Relaxed structures from a DFT study of the etch step (*Ge)GeCl3 → *GeCl + GeCl2(g) (GeCl2 leaving; once the site has reacted with 2 Cl2) on Si0.5Ge0.5(100)-(2×1), with one Cl on each dimer atom

They can include metastable forms and reference structures, such as a clean host or a free molecule. Learned potentials proposed many of the starting structures, and made any amorphous part.

A slab (Cl10Ge27H16Si28), relaxed in r2SCAN+rVV10 with the first 32 atoms held:
81
Lattice="11.0667 0 0 0 11.0667 0 0 0 27.5" pbc="T T F"
H 3.596 0.844 6.008
H 9.13 0.837 6.005
H 4.705 1.918 6.013
H 10.255 1.961 6.027
H 0.814 3.578 6.035
H 6.37 3.603 6.013
H 1.926 4.693 6.019
H 7.489 4.716 6.039
H 9.122 6.337 6.039
H 3.593 6.367 6
H 4.722 7.495 6.027
H 10.248 7.492 6.04
H 0.82 9.111 6.042
H 6.348 9.117 6.04
H 1.931 10.231 6.012
H 7.464 10.232 6.009
Ge 2.767 0 6.954
Ge 8.3 0 6.954
Si 0 2.767 6.954
Ge 5.533 2.767 6.954
Ge 2.767 5.533 6.954
Si 8.3 5.533 6.954
Si 0 8.3 6.954
Si 5.533 8.3 6.954
Si 1.383 1.383 8.337
Ge 6.917 1.383 8.337
Si 4.15 4.15 8.337
Ge 9.683 4.15 8.337
Si 1.383 6.917 8.337
Si 6.917 6.917 8.337
Ge 4.15 9.683 8.337
Ge 9.683 9.683 8.337
Si 2.737 2.807 9.638
Si 0.04 5.525 9.704
Ge 5.539 5.535 9.723
Ge 2.753 8.278 9.739
Si 8.268 8.265 9.716
Si 5.537 11.057 9.704
Ge 11.063 0.051 9.75
Ge 8.325 2.752 9.773
Ge 4.076 1.374 10.975
Si 1.38 9.697 11.046
Si 6.923 4.146 11.074
Si 1.448 4.182 11.065
Ge 9.627 6.814 11.087
Ge 6.899 9.679 11.138
Si 9.736 1.448 11.197
Ge 4.17 6.921 11.217
Ge 5.475 2.793 12.342
Si 0.148 2.822 12.449
Ge 11.043 8.32 12.363
Si 2.737 11.048 12.375
Si 8.226 5.405 12.532
Ge 8.355 0.018 12.563
Si 5.535 8.318 12.617
Ge 2.77 5.5 12.653
Ge 6.631 1.242 13.772
Si 1.427 1.349 13.792
Si 4.011 9.699 13.837
Si 9.751 9.664 13.847
Ge 9.966 4.282 13.896
Si 6.958 6.878 13.87
Ge 1.331 7.046 13.943
Ge 4.276 4.085 14.022
Si 0.385 10.719 15.031
Si 4.897 0.335 15.095
Ge 3.258 2.157 15.129
Ge 8.798 7.856 15.084
Ge 2.118 9.016 15.12
Si 10.599 6.196 15.184
Si 5.646 5.597 15.334
Cl 7.128 2.655 15.357
Cl 10.098 2.826 15.565
Cl 4.2 6.793 16.16
Cl 10.897 0.072 16.956
Cl 6.776 5.137 16.987
Cl 5.535 10.922 16.972
Cl 11.042 5.754 17.124
Cl 8.241 8.445 17.086
Cl 2.714 2.623 17.166
Cl 2.376 8.926 17.278

A slab (Cl10Ge27H16Si28), relaxed in r2SCAN+rVV10 with the first 32 atoms held:
81
Lattice="11.0667 0 0 0 11.0667 0 0 0 27.5" pbc="T T F"
H 3.596 0.844 6.008
H 9.13 0.837 6.006
H 4.704 1.918 6.013
H 10.255 1.961 6.027
H 0.814 3.578 6.035
H 6.37 3.603 6.013
H 1.926 4.693 6.019
H 7.489 4.716 6.039
H 9.122 6.337 6.039
H 3.593 6.368 6
H 4.722 7.494 6.027
H 10.248 7.492 6.04
H 0.82 9.111 6.042
H 6.348 9.117 6.04
H 1.931 10.231 6.012
H 7.464 10.232 6.009
Ge 2.767 0 6.954
Ge 8.3 0 6.954
Si 0 2.767 6.954
Ge 5.533 2.767 6.954
Ge 2.767 5.533 6.954
Si 8.3 5.533 6.954
Si 0 8.3 6.954
Si 5.533 8.3 6.954
Si 1.383 1.383 8.337
Ge 6.917 1.383 8.337
Si 4.15 4.15 8.337
Ge 9.683 4.15 8.337
Si 1.383 6.917 8.337
Si 6.917 6.917 8.337
Ge 4.15 9.683 8.337
Ge 9.683 9.683 8.337
Si 2.737 2.807 9.637
Ge 11.063 0.051 9.75
Si 0.04 5.525 9.704
Ge 5.539 5.535 9.723
Ge 2.753 8.277 9.739
Si 8.268 8.265 9.715
Si 5.537 11.057 9.704
Ge 8.325 2.752 9.773
Ge 4.077 1.375 10.975
Si 1.379 9.697 11.045
Si 6.922 4.146 11.075
Si 1.447 4.181 11.065
Ge 9.627 6.813 11.086
Ge 6.897 9.677 11.137
Si 9.735 1.447 11.197
Ge 4.17 6.92 11.217
Ge 5.475 2.794 12.345
Si 0.146 2.822 12.449
Ge 11.041 8.319 12.362
Si 2.736 11.049 12.373
Si 8.227 5.405 12.531
Ge 8.353 0.016 12.561
Si 5.534 8.317 12.617
Ge 2.769 5.499 12.652
Ge 6.633 1.243 13.772
Si 1.426 1.348 13.791
Si 4.01 9.699 13.833
Si 9.749 9.663 13.845
Ge 9.966 4.282 13.899
Si 6.959 6.878 13.87
Ge 1.331 7.046 13.941
Ge 4.274 4.084 14.025
Si 0.382 10.718 15.029
Si 4.899 0.332 15.092
Ge 3.257 2.153 15.131
Ge 8.799 7.855 15.085
Ge 2.117 9.016 15.118
Si 10.6 6.197 15.184
Si 5.645 5.597 15.332
Cl 7.132 2.655 15.359
Cl 10.107 2.828 15.569
Cl 4.202 6.799 16.155
Cl 10.893 0.067 16.953
Cl 6.77 5.133 16.986
Cl 5.543 10.908 16.964
Cl 11.046 5.761 17.124
Cl 8.244 8.438 17.088
Cl 2.713 2.622 17.166
Cl 2.376 8.925 17.276

A slab (Cl10Ge27H16Si28), relaxed in r2SCAN+rVV10 with the first 32 atoms held:
81
Lattice="11.0667 0 0 0 11.0667 0 0 0 27.5" pbc="T T F"
H 3.596 0.844 6.008
H 9.13 0.837 6.006
H 4.704 1.918 6.013
H 10.255 1.961 6.027
H 0.814 3.578 6.035
H 6.37 3.603 6.013
H 1.926 4.693 6.019
H 7.489 4.716 6.039
H 9.122 6.337 6.039
H 3.593 6.368 6
H 4.722 7.494 6.027
H 10.248 7.492 6.04
H 0.82 9.111 6.042
H 6.348 9.117 6.04
H 1.931 10.231 6.012
H 7.464 10.232 6.009
Ge 2.767 0 6.954
Ge 8.3 0 6.954
Si 0 2.767 6.954
Ge 5.533 2.767 6.954
Ge 2.767 5.533 6.954
Si 8.3 5.533 6.954
Si 0 8.3 6.954
Si 5.533 8.3 6.954
Si 1.383 1.383 8.337
Ge 6.917 1.383 8.337
Si 4.15 4.15 8.337
Ge 9.683 4.15 8.337
Si 1.383 6.917 8.337
Si 6.917 6.917 8.337
Ge 4.15 9.683 8.337
Ge 9.683 9.683 8.337
Si 2.792 2.777 9.678
Si 0.041 5.525 9.683
Ge 5.526 5.53 9.728
Ge 2.742 8.291 9.739
Si 8.26 8.288 9.671
Si 5.538 11.059 9.719
Ge 11.05 0.049 9.756
Ge 8.315 2.751 9.771
Si 1.419 4.143 11.029
Ge 9.66 6.906 10.999
Ge 4.204 1.406 11.104
Si 6.918 4.144 11.078
Ge 6.87 9.627 11.116
Si 1.381 9.714 11.061
Si 9.67 1.4 11.204
Ge 4.155 6.935 11.212
Si 2.749 0.001 12.38
Si 0.089 2.795 12.408
Si 8.228 5.552 12.357
Ge 11.028 8.346 12.391
Ge 5.701 2.771 12.587
Ge 2.714 5.498 12.565
Ge 8.293 10.986 12.564
Si 5.512 8.318 12.653
Ge 9.837 4.354 13.647
Si 1.382 1.35 13.757
Ge 4.197 4.128 13.928
Si 6.964 6.852 13.86
Ge 1.294 6.985 13.92
Si 9.713 9.64 13.923
Si 3.986 9.724 13.877
Ge 6.769 1.006 14.148
Cl 8.923 2.865 14.956
Si 0.392 10.718 15.037
Ge 3.15 2.264 15.092
Si 10.564 6.062 15.133
Ge 8.805 7.766 15.123
Ge 2.08 8.943 15.117
Si 4.714 0.4 15.226
Si 5.604 5.516 15.251
Cl 7.894 0.341 16.012
Cl 4.509 6.872 16.322
Cl 6.566 4.355 16.63
Cl 0.046 0.265 16.953
Cl 10.927 5.359 17.011
Cl 2.607 2.869 17.093
Cl 8.235 8.114 17.176
Cl 4.85 10.942 17.193
Cl 2.118 8.588 17.261

A slab (Cl10Ge27H16Si28), relaxed in r2SCAN+rVV10 with the first 32 atoms held:
81
Lattice="11.0667 0 0 0 11.0667 0 0 0 27.5" pbc="T T F"
H 3.596 0.844 6.008
H 9.13 0.837 6.005
H 4.705 1.918 6.013
H 10.255 1.961 6.027
H 0.814 3.578 6.035
H 6.37 3.603 6.013
H 1.926 4.693 6.019
H 7.489 4.716 6.039
H 9.122 6.337 6.039
H 3.593 6.367 6
H 4.722 7.495 6.027
H 10.248 7.492 6.04
H 0.82 9.111 6.042
H 6.348 9.117 6.04
H 1.931 10.231 6.012
H 7.464 10.232 6.009
Ge 2.767 0 6.954
Ge 8.3 0 6.954
Si 0 2.767 6.954
Ge 5.533 2.767 6.954
Ge 2.767 5.533 6.954
Si 8.3 5.533 6.954
Si 0 8.3 6.954
Si 5.533 8.3 6.954
Si 1.383 1.383 8.337
Ge 6.917 1.383 8.337
Si 4.15 4.15 8.337
Ge 9.683 4.15 8.337
Si 1.383 6.917 8.337
Si 6.917 6.917 8.337
Ge 4.15 9.683 8.337
Ge 9.683 9.683 8.337
Si 2.793 2.777 9.679
Si 0.042 5.524 9.683
Ge 5.526 5.53 9.728
Ge 2.743 8.291 9.739
Si 8.259 8.288 9.671
Si 5.538 11.06 9.719
Ge 11.05 0.049 9.756
Ge 8.315 2.751 9.772
Si 1.419 4.143 11.029
Ge 9.66 6.907 10.999
Ge 4.204 1.406 11.105
Si 6.918 4.145 11.078
Ge 6.869 9.627 11.116
Si 1.381 9.714 11.061
Si 9.67 1.4 11.205
Ge 4.155 6.935 11.213
Si 2.749 0.001 12.38
Si 0.089 2.794 12.408
Si 8.227 5.553 12.356
Ge 11.029 8.346 12.392
Ge 5.702 2.771 12.587
Ge 2.714 5.498 12.566
Ge 8.294 10.986 12.565
Si 5.512 8.318 12.653
Ge 9.837 4.354 13.646
Si 1.382 1.349 13.757
Ge 4.197 4.127 13.928
Si 6.964 6.852 13.861
Ge 1.293 6.985 13.92
Si 9.713 9.639 13.924
Si 3.985 9.724 13.879
Ge 6.769 1.005 14.148
Cl 8.918 2.866 14.951
Si 0.391 10.718 15.038
Ge 3.151 2.264 15.092
Si 10.564 6.061 15.134
Ge 8.805 7.765 15.123
Ge 2.08 8.943 15.118
Si 4.715 0.4 15.229
Si 5.603 5.516 15.251
Cl 7.894 0.347 16.015
Cl 4.506 6.871 16.321
Cl 6.566 4.356 16.631
Cl 0.045 0.267 16.954
Cl 10.927 5.358 17.011
Cl 2.607 2.871 17.092
Cl 8.235 8.115 17.176
Cl 4.848 10.942 17.195
Cl 2.118 8.589 17.262
